Relaxed surfaces of Cu3WO6 (Pa-3)

Miller indices refer to the conventional cell with roughly a = 9.8 Å. A slab's termination, or an adsorbate's site, needn't be the most stable one. Unless it was free, the lattice is the bulk crystal's, which may come from another functional.

A (100) slab (48 Cu, 96 O and 16 W atoms), relaxed in r2SCAN:
160
Lattice="9.777 0 0 0 9.777 0 0 0 35.0469" pbc="T T F"
O 1.726 0.574 7.194
O 3.163 5.462 7.194
O 9.222 1.791 8.247
O 5.443 6.68 8.247
W 1.102 1.143 8.666
O 2.074 2.859 8.71
W 3.787 6.031 8.666
O 2.815 7.747 8.71
Cu 7.549 1.87 8.962
Cu 7.116 6.759 8.962
Cu 3.821 2.487 9.324
Cu 1.068 7.376 9.324
O 4.401 4.391 9.469
O 0.487 9.28 9.469
O 5.811 2.176 9.658
O 8.855 7.064 9.658
O 2.889 0.772 9.815
O 2 5.661 9.815
Cu 1.348 3.861 10.174
Cu 3.541 8.749 10.174
Cu 6.04 3.988 10.403
Cu 8.626 8.876 10.403
O 7.917 0.876 10.563
O 6.749 5.765 10.563
O 9.225 4.522 10.718
O 5.441 9.411 10.718
O 0.801 2.091 10.764
O 4.088 6.979 10.764
Cu 8.834 2.426 11.371
Cu 5.831 7.315 11.371
W 6.012 1.134 11.501
W 8.654 6.022 11.501
Cu 2.271 1.231 11.637
Cu 2.617 6.12 11.637
O 7.011 3.001 11.78
O 7.655 7.89 11.78
O 4.508 1.921 12.063
O 0.381 6.809 12.063
O 1.884 4.364 12.256
O 3.004 9.252 12.256
O 6.774 0.544 13.019
O 7.892 5.432 13.019
O 9.386 2.993 13.215
O 5.28 7.882 13.216
O 2.119 1.902 13.484
O 2.769 6.79 13.484
Cu 7.284 3.556 13.604
Cu 7.382 8.444 13.604
W 1.139 3.754 13.775
W 3.749 8.642 13.775
Cu 3.924 2.445 13.965
Cu 0.964 7.334 13.965
O 4.336 0.378 14.552
O 5.751 2.746 14.558
O 0.552 5.267 14.552
O 8.914 7.634 14.558
O 2.972 3.99 14.768
O 1.917 8.879 14.768
Cu 1.38 0.945 15.059
Cu 6.239 0.954 15.11
Cu 3.508 5.833 15.06
Cu 8.426 5.842 15.11
O 7.853 4.02 15.396
O 6.813 8.909 15.396
O 9.231 0.381 15.618
O 0.887 2.742 15.607
O 5.434 5.27 15.618
O 4.002 7.63 15.607
Cu 8.83 2.458 16.143
Cu 5.836 7.346 16.143
W 6.019 3.759 16.398
W 8.647 8.647 16.398
O 7.033 1.928 16.643
Cu 2.447 3.494 16.57
O 7.633 6.817 16.643
Cu 2.441 8.382 16.57
O 4.504 2.985 16.984
O 0.385 7.874 16.984
O 1.893 0.54 17.132
O 2.995 5.428 17.132
O 6.782 4.349 17.914
O 7.884 9.237 17.914
O 9.392 1.903 18.063
O 5.274 6.792 18.063
O 2.144 2.96 18.404
O 2.744 7.849 18.404
Cu 7.336 1.395 18.477
Cu 7.33 6.283 18.476
W 1.13 1.13 18.649
W 3.758 6.018 18.649
Cu 3.941 2.431 18.904
Cu 0.947 7.319 18.904
O 5.775 2.147 19.44
O 4.343 4.507 19.429
O 8.89 7.035 19.44
O 0.546 9.396 19.429
O 2.964 0.868 19.651
O 1.924 5.757 19.651
Cu 1.351 3.935 19.937
Cu 3.538 8.823 19.937
Cu 6.269 3.944 19.987
Cu 8.396 8.832 19.987
O 7.86 0.898 20.279
O 6.806 5.787 20.279
O 0.863 2.143 20.489
O 9.225 4.51 20.495
O 4.026 7.031 20.489
O 5.441 9.399 20.495
Cu 8.813 2.443 21.082
Cu 5.853 7.331 21.082
W 6.028 1.135 21.271
W 8.638 6.023 21.271
Cu 2.395 1.333 21.443
Cu 2.493 6.221 21.443
O 7.008 2.987 21.563
O 7.658 7.875 21.563
O 4.497 1.895 21.831
O 0.391 6.784 21.831
O 1.885 4.344 22.027
O 3.004 9.233 22.027
O 6.773 0.525 22.791
O 7.893 5.413 22.791
O 9.396 2.968 22.984
O 5.269 7.856 22.984
O 2.123 1.887 23.267
O 2.766 6.776 23.267
Cu 7.16 3.658 23.41
Cu 7.506 8.546 23.41
W 1.124 3.755 23.546
W 3.765 8.643 23.546
Cu 3.946 2.462 23.676
Cu 0.943 7.351 23.676
O 4.336 0.366 24.329
O 5.689 2.798 24.283
O 0.552 5.255 24.329
O 8.976 7.687 24.283
O 3.028 4.013 24.484
O 1.861 8.901 24.484
Cu 1.151 0.901 24.644
Cu 3.738 5.789 24.644
Cu 6.236 1.028 24.873
Cu 8.43 5.916 24.873
O 7.777 4.116 25.232
O 6.888 9.005 25.232
O 0.923 2.713 25.388
O 3.966 7.601 25.388
O 9.29 0.497 25.578
O 5.376 5.386 25.578
Cu 8.71 2.401 25.723
Cu 5.956 7.29 25.723
Cu 2.661 3.018 26.085
Cu 2.228 7.907 26.085
O 6.963 2.03 26.337
O 7.703 6.918 26.337
W 5.991 3.746 26.381
W 8.675 8.634 26.381
O 4.334 3.097 26.8
O 0.555 7.986 26.8
O 6.615 4.315 27.853
O 8.051 9.203 27.853

A (110) slab (48 Cu, 96 O and 16 W atoms), relaxed in r2SCAN:
160
Lattice="9.777 0 0 0 13.8268 0 0 0 30.5009" pbc="T T F"
O 4.326 1.386 7.063
O 2.75 3.459 7.832
O 2.962 10.742 8.262
W 3.604 1.966 8.495
Cu 1.776 4.797 8.562
O 0.754 6.317 8.582
O 1.879 1.349 9.157
O 7.498 12.457 9.228
Cu 8.799 6.27 9.304
O 4.423 8.648 9.408
Cu 5.708 13.244 9.398
O 4.036 0.256 9.511
Cu 1.328 7.805 9.537
O 4.755 2.924 9.624
O 6.848 0.924 9.736
W 3.713 10.294 9.731
O 7.016 6.23 9.843
O 5.254 11.323 9.78
Cu 5.943 7.695 9.875
Cu 2.28 13.468 9.933
O 0.318 12.888 10.003
O 9.148 8.11 10.118
Cu 7.137 10.844 10.183
O 2.155 4.113 10.327
W 8.478 13.759 10.29
O 1.927 9.386 10.408
O 9.193 1.579 10.59
Cu 1.245 2.371 10.659
Cu 6.263 2.383 10.755
Cu 0.896 11.099 10.793
O 2.71 11.771 10.849
O 9.418 5.122 10.852
O 6.721 9.119 10.909
Cu 3.942 4.027 11.039
O 1.931 6.742 11.153
O 8.836 10.565 11.183
Cu 7.267 5.306 11.491
O 5.769 4.038 11.643
W 1.147 5.252 11.834
W 8.618 8.582 11.79
O 1.878 0.68 11.937
O 4.016 9.809 11.903
O 7.935 13.189 11.866
Cu 2.514 8.553 12.056
O 0.873 3.277 12.392
O 7.874 7.062 12.407
O 7.05 1.989 12.561
Cu 8.839 2.705 12.643
O 3.003 4.738 12.637
Cu 5.799 9.633 12.575
O 0.377 8.654 12.697
Cu 3.491 11.456 12.71
Cu 8.482 11.401 12.941
O 0.548 12.203 12.882
O 7.837 4.377 13.1
O 7.631 9.653 13.282
O 0.556 5.829 13.424
W 1.141 13.823 13.388
O 4.517 2.483 13.514
Cu 7.374 0.353 13.571
O 9.4 0.985 13.561
Cu 2.466 3.112 13.59
O 5.421 11.472 13.629
W 6.031 3.452 13.658
O 2.753 7.652 13.737
O 2.96 12.914 13.888
Cu 3.578 5.89 14.103
O 5.42 5.072 14.175
Cu 8.365 5.879 14.182
O 5.261 8.629 14.277
O 7.885 12.502 14.428
Cu 3.943 0.718 14.493
O 2.159 1.457 14.533
Cu 0.942 7.669 14.453
O 2.996 10.258 14.6
O 5.775 0.154 14.706
Cu 7.385 8.777 15.008
O 6.803 2.819 15.145
O 8.885 7.506 15.064
W 3.758 8.766 15.249
W 6.019 11.969 15.252
O 2.974 4.089 15.356
O 0.893 13.228 15.437
Cu 2.393 11.958 15.493
O 4.002 6.754 15.795
O 6.781 10.476 15.9
O 7.618 5.451 15.968
Cu 5.834 6.19 16.007
Cu 8.835 13.065 16.048
O 1.892 8.233 16.073
O 4.517 12.105 16.224
Cu 1.412 1.028 16.319
O 4.358 1.836 16.326
Cu 6.199 1.018 16.398
O 6.817 7.821 16.613
W 3.746 3.455 16.843
O 7.025 13.083 16.764
Cu 7.31 3.797 16.911
O 0.377 5.923 16.94
Cu 2.403 6.555 16.93
O 4.356 9.262 16.872
O 5.26 4.424 16.986
O 9.221 1.078 17.077
W 8.636 6.911 17.113
O 2.146 11.082 17.219
O 1.941 2.531 17.401
O 9.229 8.531 17.618
Cu 1.295 9.334 17.561
Cu 6.286 9.278 17.792
O 9.4 12.08 17.804
O 6.773 2.17 17.864
Cu 0.938 4.203 17.855
O 2.727 4.919 17.939
Cu 3.978 11.101 17.926
O 8.904 3.631 18.109
O 1.903 13.672 18.094
Cu 7.263 12.182 18.445
O 7.899 6.228 18.564
O 1.842 7.546 18.635
O 5.761 10.926 18.597
W 8.631 1.656 18.667
W 1.159 12.153 18.711
O 4.008 2.87 18.857
Cu 2.509 1.603 19.01
O 7.846 0.166 19.348
O 0.941 10.17 19.318
Cu 5.835 2.881 19.462
O 0.359 1.786 19.648
O 3.056 11.616 19.592
Cu 3.514 4.525 19.746
O 7.067 8.964 19.653
Cu 8.882 9.636 19.709
Cu 8.533 4.537 19.843
O 0.583 5.329 19.912
O 7.851 11.349 20.093
O 7.622 2.795 20.174
W 1.299 6.976 20.211
Cu 2.64 9.891 20.318
O 0.629 12.625 20.383
O 9.459 7.847 20.498
Cu 7.498 7.267 20.568
Cu 3.834 13.04 20.626
O 2.761 0.678 20.658
O 4.524 9.412 20.721
O 2.929 5.985 20.765
W 6.064 10.441 20.77
O 5.023 3.985 20.876
O 5.742 6.652 20.989
Cu 8.449 12.93 20.964
Cu 4.069 7.491 21.103
O 5.355 12.087 21.092
Cu 0.978 0.638 21.197
O 7.898 5.56 21.344
O 2.279 8.278 21.273
O 9.023 0.591 21.919
Cu 8.001 2.111 21.938
W 6.173 4.943 22.006
O 6.815 9.994 22.24
O 7.026 3.449 22.669
O 5.45 5.522 23.437
